Relaxed point defects in Sc2Ge2O7 (Fd-3m)

Each is one defect in a periodic cell, named by the atoms that it adds and removes. Nearby atoms may have rearranged, and its site needn't be the most stable one. Unless it was free, the lattice is the bulk crystal's, which may come from another functional.

Mo in place of one Sc atom (Ge16MoO56Sc15, charge +3), loosely relaxed in r2SCAN:
88
Lattice="0 9.6072 0 -9.6072 0 0 0 0 9.6072" pbc="T T T"
Sc -7.166 2.407 0.014
Ge -2.512 2.51 0.002
Sc -4.866 4.819 0.014
Ge -0.014 4.799 0.007
Mo -0.315 0.241 0.101
O -1.265 3.64 0.818
O -5.969 8.379 0.781
O -8.6 1.107 1.121
O -1.694 1.158 1.11
O -0.809 6.102 1.146
O -8.394 8.029 1.138
O -5.637 1.18 1.206
O -3.669 3.209 1.216
O -6.415 5.985 1.199
O -3.601 6.005 1.16
O -3.546 8.8 1.174
O -8.467 3.998 1.261
O -6.069 3.568 1.608
O -1.046 8.644 1.559
Ge -4.853 2.395 2.417
Ge -7.213 4.814 2.412
Sc -2.43 4.829 2.421
Ge -9.562 7.219 2.368
Sc -4.791 7.188 2.396
Sc -7.197 9.517 2.358
Ge -2.461 9.605 2.462
Sc -9.513 2.527 2.568
O -3.634 1.205 3.176
O -8.404 6.024 3.19
O -1.205 6.475 3.538
O -1.231 0.828 3.599
O -6.032 1.585 3.623
O -8 3.625 3.639
O -4.031 3.587 3.603
O -1.209 3.641 3.637
O -6.001 5.593 3.597
O -8.815 8.447 3.561
O -6.017 8.398 3.568
O -3.202 8.38 3.59
O -8.456 1.253 4.013
O -3.594 5.988 3.991
Sc -4.888 0.031 4.795
Ge -0.014 0.008 4.803
Ge -7.209 2.401 4.826
Sc -2.448 2.438 4.817
Ge -4.805 4.797 4.799
Sc -0.035 4.868 4.833
Sc -7.177 7.184 4.798
Ge -2.393 7.186 4.785
O -5.996 3.591 5.607
O -1.217 8.405 5.6
O -1.584 5.963 5.943
O -6.458 1.202 6.039
O -3.629 1.177 5.988
O -8.391 3.178 6.047
O -3.59 4.005 5.989
O -8.387 6.008 6.018
O -5.596 5.998 5.997
O -3.587 7.976 5.993
O -8.408 8.814 5.982
O -0.825 1.166 6.081
O -5.978 8.417 6.377
O -1.208 3.563 6.469
Sc -2.484 9.489 7.049
Ge -9.583 2.391 7.202
Sc -4.822 2.399 7.193
Sc -7.185 4.781 7.2
Ge -2.39 4.813 7.177
Sc -9.46 7.222 7.247
Ge -4.811 7.198 7.185
Ge -7.205 9.566 7.213
O -3.558 6.043 7.966
O -8.545 1.042 8.099
O -7.914 8.273 8.305
O -6.041 0.789 8.423
O -6.021 3.57 8.426
O -3.225 3.644 8.383
O -1.187 5.622 8.382
O -5.955 6.371 8.413
O -3.982 8.422 8.373
O -8.812 3.534 8.458
O -1.057 8.575 8.527
O -1.114 1.641 8.601
O -3.602 1.23 8.795
O -8.378 5.947 8.821
Sc -2.459 7.1 9.501
Ge -4.788 0 9.6
Ge -7.176 7.178 9.587

Mo in place of one Sc atom (Ge16MoO56Sc15, charge -1), relaxed in r2SCAN:
88
Lattice="0 9.6072 0 -9.6072 0 0 0 0 9.6072" pbc="T T T"
Sc -2.343 7.251 0.05
O -1.199 3.598 0.788
O -6.007 8.406 0.787
O -5.577 1.202 1.194
O -1.586 1.209 1.209
O -3.591 3.191 1.207
O -8.406 4.029 1.195
O -6.414 6.015 1.204
O -3.607 5.998 1.205
O -0.789 6.003 1.202
O -8.396 8.022 1.211
O -3.604 8.816 1.201
O -8.312 1.295 1.289
O -5.986 3.62 1.613
O -1.215 8.39 1.585
Ge -2.405 -0.001 2.401
Ge -4.81 2.399 2.397
Sc -0.048 2.352 2.352
Ge -7.206 4.797 2.396
Sc -2.416 4.798 2.413
Sc -4.804 7.2 2.404
Ge 0.001 7.201 2.403
Sc -7.257 9.561 2.357
O -3.593 1.206 3.189
O -8.399 6.014 3.188
O -1.201 0.788 3.598
O -5.984 1.616 3.62
O -7.99 3.624 3.621
O -4.007 3.605 3.601
O -1.206 3.606 3.608
O -6.002 5.6 3.601
O -1.206 6.415 3.592
O -8.817 8.405 3.6
O -5.999 8.401 3.606
O -3.191 8.399 3.59
O -8.408 1.198 4.025
O -3.602 6.002 4.005
Sc -4.807 0.002 4.8
Ge 0 0 4.802
Ge -7.208 2.399 4.794
Sc -2.401 2.407 4.808
Sc -9.602 4.799 4.798
Ge -4.803 4.804 4.803
Sc -7.193 7.198 4.804
Ge -2.399 7.207 4.81
O -6.003 3.603 5.598
O -1.197 8.407 5.572
O -6.416 1.206 6.011
O -3.61 1.207 5.995
O -0.79 1.205 6
O -8.401 3.191 6.011
O -3.602 4.005 6.002
O -8.399 5.998 5.994
O -5.602 6.005 6.002
O -1.613 5.986 5.985
O -3.622 7.993 5.983
O -8.405 8.818 6.003
O -1.206 3.593 6.417
O -6.016 8.401 6.416
Ge -7.206 0.002 7.203
Ge -9.606 2.401 7.204
Sc -4.805 2.411 7.194
Sc -7.204 4.802 7.2
Ge -2.398 4.812 7.205
Ge -4.796 7.209 7.205
Sc -9.564 7.254 7.244
Sc -2.364 0.042 7.254
O -8.394 1.214 8.024
O -3.626 5.982 7.987
O -1.301 8.307 8.303
O -6.004 0.792 8.402
O -1.215 1.583 8.39
O -8.817 3.604 8.4
O -5.997 3.611 8.398
O -3.191 3.595 8.399
O -1.201 5.576 8.41
O -6.013 6.418 8.399
O -8.023 8.393 8.391
O -4.032 8.413 8.403
O -3.603 1.204 8.815
O -8.404 6.003 8.814
Ge -4.804 0 9.605
Sc -7.242 2.36 9.569
Ge -2.403 2.403 9.605
Ge -9.606 4.802 9.606
Sc -4.798 4.814 9.592
Ge -7.205 7.204 9.605
Mo -0.005 9.602 9.606

Mo in place of one Sc atom (Ge16MoO56Sc15, atomic moments summing to 0.9 μB), relaxed in r2SCAN:
88
Lattice="0 9.6072 0 -9.6072 0 0 0 0 9.6072" pbc="T T T"
Sc -7.205 2.396 0.026
O -1.206 3.608 0.786
O -5.998 8.4 0.785
O -5.594 1.197 1.204
O -1.568 1.213 1.203
O -3.598 3.188 1.204
O -8.41 4.013 1.204
O -6.418 6.008 1.203
O -3.601 6.005 1.192
O -0.79 6.015 1.191
O -8.394 8.04 1.203
O -3.594 8.817 1.194
O -8.372 1.236 1.261
O -1.171 8.435 1.542
O -6.002 3.604 1.609
Ge -2.397 0.003 2.393
Ge -4.804 2.401 2.404
Sc -0.017 2.397 2.381
Ge -7.206 4.801 2.404
Sc -2.413 4.806 2.407
Ge -9.603 7.209 2.393
Sc -4.796 7.204 2.398
Sc -7.213 9.594 2.388
O -3.593 1.204 3.183
O -8.403 6.013 3.181
O -1.2 0.79 3.598
O -5.992 1.607 3.616
O -8.001 3.615 3.617
O -4.01 3.605 3.599
O -1.208 3.611 3.607
O -6.003 5.598 3.6
O -1.207 6.426 3.582
O -8.816 8.406 3.599
O -5.994 8.4 3.605
O -3.18 8.399 3.582
O -8.405 1.201 4.018
O -3.602 6.004 4.005
Sc -4.803 0.002 4.799
Ge 0 0 4.802
Ge -7.208 2.4 4.802
Sc -2.397 2.401 4.806
Sc -9.605 4.804 4.797
Ge -4.804 4.804 4.802
Sc -7.2 7.203 4.802
Ge -2.4 7.207 4.801
O -6.005 3.602 5.598
O -1.201 8.405 5.584
O -6.427 1.207 6.021
O -3.612 1.207 5.997
O -0.791 1.202 6.002
O -8.4 3.18 6.022
O -3.604 4.009 6.003
O -8.399 5.994 5.995
O -5.598 6.003 6.003
O -1.606 5.993 5.988
O -3.614 8 5.988
O -8.406 8.816 6.004
O -1.204 3.593 6.421
O -6.014 8.403 6.42
Sc -2.405 0.008 7.222
Sc -4.811 2.406 7.199
Ge -0.004 2.397 7.211
Sc -7.206 4.794 7.202
Ge -2.401 4.805 7.199
Sc -9.595 7.212 7.212
Ge -4.802 7.207 7.2
Ge -7.209 9.604 7.21
O -3.606 6.001 7.994
O -8.437 1.17 8.061
O -1.234 8.37 8.342
O -6.014 0.791 8.411
O -1.213 1.566 8.4
O -8.817 3.594 8.41
O -6.006 3.602 8.41
O -3.188 3.599 8.4
O -1.198 5.594 8.4
O -6.008 6.419 8.401
O -8.04 8.394 8.4
O -4.013 8.412 8.398
O -3.61 1.207 8.818
O -8.4 5.997 8.817
Mo -9.606 0.001 9.603
Ge -4.804 0 9.605
Ge -2.404 2.403 9.605
Sc -4.803 4.808 9.599
Ge 0 4.803 9.605
Ge -7.204 7.204 9.605
Sc -2.386 7.206 9.586

Mo in place of one Sc atom (Ge32MoO112Sc31, charge +1, atomic moments summing to 1.9 μB), relaxed in r2SCAN:
176
Lattice="-9.6072 0 9.6072 0 9.6072 9.6072 -9.6072 9.6072 0" pbc="T T T"
Ge -2.398 2.396 0
Sc -4.804 4.803 0
Ge -7.21 7.209 0.001
O -1.54 1.167 1.167
O -3.588 3.177 1.205
O -6.43 6.019 1.205
O -8.441 8.067 1.166
Ge -2.398 -0.001 2.397
Sc -2.402 4.805 2.406
Ge -9.608 7.21 2.397
Sc -4.803 7.205 2.406
O -3.587 1.205 3.178
O -8.403 6.019 3.176
O -4.012 3.6 3.601
O -1.197 3.6 3.6
O -6.007 5.595 3.601
O -8.815 8.412 3.587
O -6.007 8.41 3.601
O -10.801 10.399 3.587
O -3.605 6.003 4.008
O -8.404 10.809 4.006
Sc -4.803 -0.001 4.803
Sc -2.402 2.405 4.805
Sc -9.608 4.803 4.803
Ge -4.806 4.801 4.802
Sc 0.001 4.802 4.802
Ge -12.008 7.207 4.804
Sc -7.201 7.205 4.805
Ge -2.404 7.203 4.798
Ge -9.609 9.605 4.801
Sc -4.805 9.607 4.803
Ge -7.204 12.011 4.808
O -6.007 3.6 5.596
O -10.808 8.405 5.598
O -6.431 1.205 6.02
O -8.402 3.176 6.019
O -3.604 4.007 6.003
O -11.214 5.997 5.997
O -8.404 5.998 5.999
O -5.6 6.003 6.003
O -1.609 6.007 6.007
O -13.217 8 5.997
O -3.599 7.998 6.008
O -8.404 8.812 5.997
O -13.215 10.809 5.999
O -10.402 10.81 5.997
O -6.41 10.808 6.003
O -8.407 12.804 6.003
O -6.004 8.405 6.41
O -10.809 13.21 6.409
Ge -7.209 -0.001 7.209
Ge -9.608 2.397 7.209
Sc -4.803 2.405 7.206
Ge -12.008 4.804 7.207
Sc -7.202 4.803 7.206
Ge -2.404 4.798 7.203
Ge -14.41 7.207 7.207
Sc -9.604 7.205 7.205
Ge -4.809 7.203 7.204
Sc -0.024 7.188 7.184
Sc -12.01 9.609 7.205
Ge -7.205 9.607 7.204
Sc -2.425 9.58 7.189
Ge -9.608 12.009 7.204
Sc -4.805 12.008 7.201
Sc -7.206 14.409 7.201
O -13.218 5.997 8.001
O -3.6 6.006 7.999
O -8.405 10.81 7.998
O -8.443 1.164 8.068
O -8.815 3.587 8.411
O -6.006 3.601 8.411
O -10.809 5.598 8.406
O -6.004 6.409 8.406
O -13.616 8.405 8.406
O -10.81 8.405 8.405
O -7.999 8.404 8.404
O -4.006 8.405 8.403
O -1.193 8.414 8.412
O -15.628 10.4 8.413
O -5.998 10.401 8.403
O -10.81 11.215 8.404
O -12.805 13.21 8.406
O -8.813 13.216 8.404
O -6 13.215 8.404
O -10.81 15.207 8.404
O -8.404 5.998 8.813
O -13.217 10.81 8.813
O -3.588 10.801 8.814
O -8.412 15.626 8.815
Ge -9.609 4.8 9.605
Sc -4.803 4.805 9.606
Sc -12.01 7.204 9.61
Ge -7.205 7.204 9.607
Sc -2.411 7.185 9.589
Ge -14.414 9.605 9.605
Sc -9.608 9.606 9.606
Ge -4.801 9.608 9.609
Sc -16.791 12.028 9.634
Ge -12.01 12.009 9.607
Sc -7.205 12.009 9.604
Ge -9.605 14.412 9.608
O -10.801 3.586 10.399
O -15.628 8.412 10.399
O -5.998 8.404 10.4
O -10.81 13.216 10.401
O -8.403 4.006 10.809
O -13.215 5.999 10.81
O -10.401 5.996 10.81
O -6.41 6.004 10.808
O -8.405 7.998 10.81
O -13.218 8.813 10.811
O -3.59 8.815 10.803
O -18.02 10.799 10.799
O -15.208 10.811 10.809
O -11.216 10.809 10.81
O -8.405 10.809 10.809
O -5.599 10.809 10.808
O -13.211 12.804 10.808
O -8.406 13.615 10.808
O -13.207 15.613 10.804
O -10.4 15.627 10.8
O -10.777 18.045 11.147
O -10.811 8.403 11.215
O -15.615 13.206 11.215
O -5.997 13.217 11.214
Ge -7.204 4.808 12.011
Ge -9.608 7.204 12.009
Sc -4.804 7.202 12.008
Sc -16.797 9.629 12.028
Ge -12.01 9.606 12.009
Sc -7.205 9.604 12.009
Sc -19.196 12.024 12.023
Ge -14.405 12.01 12.011
Sc -9.61 12.008 12.009
Ge -4.804 12.007 12.007
Sc -12.014 14.407 12.01
Ge -7.207 14.41 12.007
O -8.406 6.003 12.804
O -13.211 10.808 12.805
O -10.809 6.409 13.21
O -12.805 8.405 13.21
O -8.814 8.403 13.217
O -6 8.404 13.214
O -10.81 10.4 13.216
O -15.615 11.215 13.206
O -5.997 11.213 13.217
O -17.606 13.207 13.206
O -13.615 13.21 13.212
O -10.811 13.214 13.215
O -8.001 13.217 13.217
O -15.611 15.206 13.211
O -10.813 16.036 13.194
O -12.785 18.009 13.196
O -8.406 10.808 13.615
O -13.208 15.613 13.619
Ge -9.606 9.609 14.413
Sc -12.012 12.006 14.411
Ge -7.207 12.007 14.409
Ge -14.409 14.412 14.413
Sc -16.813 16.808 14.409
O -10.81 8.403 15.208
O -15.611 13.21 15.206
O -8.413 8.814 15.627
O -13.209 10.802 15.614
O -10.399 10.802 15.625
O -13.208 13.618 15.614
O -18.018 15.612 15.613
O -15.203 15.613 15.614
O -10.813 13.194 16.037
O -15.627 18.008 16.037
O -10.773 11.146 18.047
O -12.784 13.194 18.009
O -15.627 16.037 18.009
O -17.676 18.048 18.048
Mo -9.603 9.608 19.207

Mo in place of one Sc atom (Ge32MoO112Sc31, charge +2, atomic moments summing to 1 μB), relaxed in r2SCAN:
176
Lattice="-9.6072 0 9.6072 0 9.6072 9.6072 -9.6072 9.6072 0" pbc="T T T"
O -1.549 1.139 1.145
O -8.479 8.067 1.131
O -3.596 3.176 1.211
O -6.434 6.014 1.212
Sc -0.031 2.394 2.426
Sc -2.412 4.806 2.411
Sc -4.803 7.198 2.411
Sc -7.206 9.596 2.435
O -3.594 1.198 3.174
O -8.41 6.019 3.17
O -4.018 3.593 3.607
O -1.211 3.588 3.6
O -6.017 5.592 3.607
O -8.815 8.411 3.576
O -6.019 8.401 3.601
O -10.807 10.4 3.58
O -3.614 5.996 4.013
O -8.412 10.804 3.984
Sc -2.418 2.4 4.815
Ge -4.817 4.792 4.804
Sc -7.209 7.191 4.812
Ge -2.411 7.196 4.793
Ge -9.614 9.6 4.795
Sc -4.828 9.605 4.802
Ge -7.214 12.003 4.804
Sc -9.606 14.383 4.797
O -6.017 3.593 5.602
O -10.812 8.4 5.585
O -6.439 1.205 6.018
O -8.404 3.165 6.021
O -3.615 4.001 6.009
O -11.225 5.999 6.007
O -8.415 5.985 5.998
O -5.606 5.994 6.01
O -1.617 6.002 6.008
O -13.214 7.99 6.008
O -3.604 7.991 6.009
O -8.408 8.805 5.988
O -13.229 10.799 6
O -10.409 10.805 5.991
O -6.423 10.798 5.999
O -8.418 12.792 6
O -6.006 8.399 6.412
O -10.817 13.206 6.411
Sc -4.806 2.406 7.204
Sc -7.199 4.804 7.202
Ge -2.413 4.794 7.207
Sc -0.06 7.119 7.166
Sc -9.616 7.195 7.201
Ge -4.812 7.196 7.208
Sc -12.019 9.599 7.202
Ge -7.216 9.597 7.203
Sc -2.478 9.555 7.168
Ge -9.619 11.999 7.205
Sc -4.819 12.008 7.202
Sc -7.207 14.396 7.201
O -8.565 1.038 8.001
O -13.223 5.991 8.02
O -3.607 6 8.003
O -8.417 10.798 8
O -8.803 3.524 8.428
O -6 3.609 8.429
O -10.803 5.573 8.405
O -6.005 6.408 8.412
O -13.642 8.41 8.407
O -10.823 8.392 8.401
O -8.013 8.385 8.396
O -3.993 8.404 8.399
O -15.687 10.411 8.424
O -6.004 10.394 8.398
O -10.83 11.202 8.398
O -12.808 13.209 8.412
O -8.821 13.211 8.399
O -6.006 13.21 8.409
O -10.809 15.22 8.395
O -1.123 8.481 8.46
O -8.398 5.963 8.81
O -13.251 10.817 8.812
O -3.588 10.794 8.808
O -8.421 15.628 8.808
Mo -9.506 0.083 9.425
Ge -9.608 4.775 9.605
Sc -4.774 4.834 9.584
Sc -12.014 7.201 9.617
Ge -7.215 7.194 9.607
Ge -14.44 9.607 9.605
Sc -9.618 9.597 9.598
Ge -4.812 9.603 9.604
Ge -12.021 12 9.608
Sc -7.216 12 9.606
Ge -2.413 11.995 9.623
Ge -9.613 14.404 9.605
Sc -4.811 14.401 9.617
Ge -7.218 16.801 9.622
Sc -16.721 12.109 9.733
Sc -12.003 16.826 9.667
O -10.798 3.567 10.409
O -15.65 8.418 10.41
O -6.01 8.399 10.394
O -10.817 13.207 10.394
O -18.081 10.741 10.74
O -8.392 3.987 10.81
O -13.221 5.995 10.814
O -10.4 5.977 10.81
O -6.414 5.999 10.814
O -8.417 7.988 10.806
O -13.24 8.816 10.812
O -3.605 8.811 10.802
O -15.23 10.824 10.809
O -11.227 10.8 10.808
O -8.417 10.798 10.804
O -5.605 10.807 10.804
O -13.217 12.802 10.813
O -8.41 13.611 10.805
O -13.201 15.623 10.813
O -10.406 15.612 10.8
O -10.83 8.387 11.208
O -15.617 13.207 11.235
O -6.002 13.215 11.216
O -10.827 17.999 11.201
Ge -7.212 4.814 12.024
Ge -9.62 7.196 12.005
Sc -4.821 7.198 12.016
Ge -12.02 9.596 12.006
Sc -7.219 9.597 12.002
Ge -14.401 12.004 12.023
Sc -9.62 11.996 12.002
Ge -4.814 12.002 12.01
Sc -12.017 14.397 12.014
Ge -7.215 14.403 12.011
Ge -9.625 16.817 12.002
Ge -12.009 19.2 12.003
O -8.417 6 12.808
O -13.217 10.799 12.808
O -10.818 6.4 13.209
O -12.815 8.398 13.21
O -8.831 8.396 13.214
O -6.017 8.4 13.21
O -10.822 10.386 13.217
O -15.623 11.206 13.204
O -6.004 11.204 13.218
O -17.617 13.202 13.206
O -13.622 13.204 13.221
O -10.817 13.2 13.211
O -8.014 13.215 13.22
O -15.618 15.202 13.22
O -10.813 16.014 13.208
O -12.81 18.01 13.209
O -8.417 10.801 13.619
O -13.217 15.605 13.618
Sc -7.218 7.191 14.397
Ge -9.617 9.599 14.416
Sc -12.027 11.998 14.396
Ge -7.215 12.002 14.402
Ge -14.416 14.407 14.422
Sc -9.623 14.427 14.385
Ge -12.017 16.805 14.412
Sc -14.394 19.201 14.383
O -10.818 8.393 15.226
O -15.621 13.201 15.204
O -8.409 8.795 15.617
O -13.222 10.795 15.612
O -10.421 10.801 15.623
O -13.223 13.61 15.624
O -18.028 15.598 15.61
O -15.212 15.599 15.625
O -10.83 13.208 16.018
O -15.611 17.992 16.016
Ge -9.643 12.04 16.78
Ge -12.022 14.412 16.818
Ge -14.409 16.799 16.818
Ge -16.778 19.18 16.775
O -12.781 13.185 18.014
O -15.636 16.042 18.014
O -10.752 11.162 18.06
O -17.656 18.07 18.057

Mo in place of one Sc atom (Ge16MoO56Sc15, charge +3), loosely relaxed in HSE06:
88
Lattice="0 9.6072 0 -9.6072 0 0 0 0 9.6072" pbc="T T T"
Sc -7.176 2.398 0
Ge -2.532 2.529 0.005
Sc -4.876 4.82 0.019
Ge -0.016 4.8 0.006
Mo -0.346 0.259 0.111
O -1.285 3.657 0.813
O -5.96 8.37 0.78
O -8.619 1.097 1.116
O -1.709 1.171 1.114
O -0.805 6.114 1.139
O -8.379 8.015 1.139
O -5.654 1.173 1.209
O -3.687 3.213 1.219
O -6.409 5.976 1.198
O -3.601 6.006 1.158
O -3.547 8.808 1.176
O -8.48 3.998 1.272
O -1.044 8.672 1.549
O -6.082 3.561 1.61
Sc -7.198 9.492 2.342
Ge -4.867 2.391 2.419
Ge -7.216 4.813 2.414
Sc -2.431 4.831 2.42
Ge -9.551 7.22 2.363
Sc -4.787 7.188 2.398
Ge -2.471 -0.001 2.472
Sc -9.509 2.532 2.585
O -3.648 1.203 3.178
O -8.397 6.031 3.192
O -1.202 6.478 3.528
O -1.243 0.828 3.608
O -6.038 1.585 3.63
O -8.003 3.63 3.648
O -4.035 3.584 3.604
O -1.21 3.646 3.64
O -5.999 5.591 3.598
O -6.018 8.395 3.566
O -3.201 8.372 3.585
O -8.818 8.457 3.551
O -8.468 1.264 4.02
O -3.59 5.983 3.986
Sc -4.901 0.035 4.8
Ge -0.015 0.008 4.803
Ge -7.21 2.402 4.832
Sc -2.451 2.441 4.819
Ge -4.802 4.795 4.799
Sc -0.035 4.879 4.829
Sc -7.167 7.179 4.799
Ge -2.388 7.182 4.779
O -5.994 3.592 5.611
O -1.215 8.402 5.599
O -1.584 5.949 5.925
O -6.455 1.202 6.042
O -3.632 1.176 5.988
O -3.586 4.005 5.987
O -8.379 6.006 6.015
O -5.589 5.999 5.995
O -3.579 7.973 5.99
O -8.402 8.814 5.976
O -0.824 1.161 6.089
O -8.381 3.177 6.06
O -5.967 8.419 6.372
O -1.207 3.555 6.474
Sc -2.482 9.486 7.031
Ge -9.575 2.386 7.203
Sc -4.821 2.397 7.197
Sc -7.18 4.779 7.194
Ge -2.383 4.815 7.173
Ge -4.805 7.2 7.184
Ge -7.202 9.562 7.213
Sc -9.428 7.225 7.255
O -3.544 6.053 7.959
O -8.548 1.038 8.104
O -7.882 8.242 8.28
O -6.041 0.785 8.422
O -6.026 3.567 8.427
O -3.23 3.655 8.381
O -1.18 5.63 8.375
O -5.938 6.363 8.417
O -3.973 8.429 8.369
O -8.821 3.525 8.469
O -1.038 8.584 8.53
O -1.122 1.638 8.621
O -3.614 1.247 8.803
O -8.367 5.935 8.818
Sc -2.458 7.096 9.499
Ge -4.788 0.002 9.601
Ge -7.166 7.169 9.585

Mo in place of one Sc atom (Ge16MoO56Sc15, charge +2, atomic moments summing to 1 μB), loosely relaxed in HSE06:
88
Lattice="0 9.6072 0 -9.6072 0 0 0 0 9.6072" pbc="T T T"
Ge -2.404 2.381 0.024
Ge -7.221 7.201 0.022
Sc -7.087 2.538 0.143
Sc -2.371 7.255 0.119
O -1.173 3.562 0.795
O -6.047 8.437 0.792
O -8.473 1.135 1.1
O -8.497 8.071 1.122
O -1.555 1.128 1.15
O -5.613 1.241 1.185
O -3.58 3.187 1.22
O -8.368 4 1.188
O -6.428 6.041 1.232
O -3.591 6.017 1.214
O -0.784 5.978 1.203
O -3.634 8.825 1.207
O -5.991 3.621 1.63
O -1.292 8.322 1.659
Ge -4.789 2.407 2.415
Sc -0.06 2.367 2.408
Ge -7.203 4.823 2.417
Sc -2.41 4.801 2.422
Sc -4.829 7.186 2.413
Ge -0.022 7.209 2.399
Sc -7.222 9.584 2.419
Ge -2.406 9.59 2.405
O -3.595 1.199 3.184
O -8.408 6.025 3.179
O -1.199 0.79 3.588
O -5.999 1.603 3.598
O -8.007 3.624 3.61
O -4.007 3.6 3.618
O -1.2 3.587 3.597
O -6.007 5.603 3.619
O -1.194 6.393 3.62
O -8.816 8.414 3.579
O -6.02 8.411 3.594
O -3.214 8.417 3.629
O -8.408 1.204 3.973
O -3.605 6.001 4.018
Sc -4.766 0.007 4.736
Sc -9.581 4.82 4.735
Ge -9.605 0.002 4.801
Ge -7.207 2.405 4.786
Sc -2.413 2.418 4.817
Ge -4.805 4.802 4.816
Sc -7.204 7.207 4.808
Ge -2.404 7.2 4.8
O -6.011 3.598 5.599
O -1.195 8.403 5.611
O -6.431 1.217 6.007
O -3.611 1.188 5.999
O -0.797 1.212 6
O -8.398 3.173 6.008
O -3.614 4.005 6.023
O -8.415 5.994 5.996
O -5.597 5.99 6.028
O -1.616 6.017 6.025
O -3.58 7.989 6.03
O -8.381 8.809 5.986
O -1.229 3.61 6.406
O -5.984 8.38 6.4
Ge -7.136 9.572 7.143
Sc -4.819 2.402 7.189
Ge -0.035 2.462 7.155
Sc -7.185 4.807 7.193
Ge -2.413 4.807 7.214
Sc -0.075 7.102 7.168
Ge -4.793 7.193 7.217
Sc -2.481 9.544 7.169
O -8.543 1.052 7.971
O -3.62 5.982 8.021
O -6.046 0.807 8.397
O -8.796 3.551 8.409
O -5.979 3.625 8.425
O -3.153 3.589 8.421
O -1.18 5.598 8.392
O -6.02 6.453 8.417
O -4 8.419 8.402
O -8.039 8.493 8.442
O -1.11 1.556 8.453
O -1.107 8.491 8.476
O -3.598 1.203 8.805
O -8.403 6.008 8.804
Mo -9.451 0.122 9.35
Ge -4.822 0.01 9.601
Ge -9.598 4.785 9.602
Sc -4.729 4.837 9.559

Mo in place of one Sc atom (Ge16MoO56Sc15, charge +1, atomic moments summing to 1.9 μB), relaxed in HSE06:
88
Lattice="0 9.6072 0 -9.6072 0 0 0 0 9.6072" pbc="T T T"
Sc -7.181 2.42 0.025
O -1.195 3.592 0.788
O -6.014 8.411 0.788
O -8.416 1.19 1.185
O -5.602 1.205 1.202
O -1.536 1.161 1.159
O -3.586 3.179 1.204
O -8.402 4.005 1.201
O -6.428 6.019 1.203
O -3.604 6.002 1.197
O -0.79 6.013 1.193
O -8.447 8.071 1.158
O -3.599 8.816 1.197
O -1.165 8.442 1.534
O -5.998 3.608 1.604
Sc -7.192 0.02 2.418
Ge -2.398 -0.001 2.395
Sc -9.595 2.415 2.412
Ge -4.798 2.403 2.401
Ge -7.204 4.808 2.401
Sc -2.413 4.8 2.409
Sc -4.803 7.204 2.401
Ge 0 7.209 2.396
O -3.588 1.204 3.177
O -8.402 6.019 3.174
O -1.196 0.789 3.591
O -5.997 1.607 3.607
O -8.001 3.611 3.609
O -4.008 3.604 3.6
O -1.2 3.604 3.604
O -6.005 5.599 3.601
O -1.204 6.427 3.586
O -8.817 8.411 3.592
O -6.002 8.408 3.603
O -3.179 8.402 3.587
O -8.402 1.204 4.002
O -3.602 6.004 4.007
Sc -4.803 0.002 4.798
Ge 0 0 4.802
Ge -7.204 2.403 4.806
Sc -2.401 2.404 4.806
Sc -9.604 4.803 4.797
Ge -4.804 4.804 4.802
Sc -7.198 7.199 4.802
Ge -2.403 7.204 4.797
O -6.004 3.602 5.597
O -1.204 8.403 5.6
O -6.429 1.205 6.017
O -3.606 1.198 5.999
O -0.791 1.199 6.007
O -8.402 3.178 6.017
O -3.603 4.008 6.003
O -8.408 6 5.998
O -5.599 6.005 6.003
O -1.606 5.998 5.997
O -3.609 8 5.997
O -8.41 8.816 6.01
O -1.205 3.588 6.427
O -6.02 8.402 6.427
Ge -7.208 0 7.207
Sc -4.804 2.407 7.198
Ge 0 2.398 7.207
Sc -7.205 4.8 7.2
Ge -2.403 4.799 7.202
Ge -4.809 7.204 7.203
Sc -0.02 7.19 7.18
Sc -2.428 9.581 7.19
O -3.612 5.996 8
O -8.448 1.159 8.069
O -6.012 0.791 8.408
O -1.161 1.535 8.443
O -8.816 3.596 8.406
O -6 3.606 8.408
O -3.178 3.588 8.4
O -1.205 5.602 8.402
O -6.019 6.43 8.401
O -8.073 8.447 8.444
O -4.004 8.406 8.398
O -1.188 8.417 8.415
O -3.595 1.197 8.816
O -8.41 6.012 8.814
Mo -9.6 0.003 9.597
Ge -4.804 -0.001 9.605
Ge -2.398 2.397 9.605
Ge -9.606 4.802 9.605
Sc -4.801 4.809 9.6
Ge -7.21 7.209 9.605
Sc -2.404 7.182 9.593
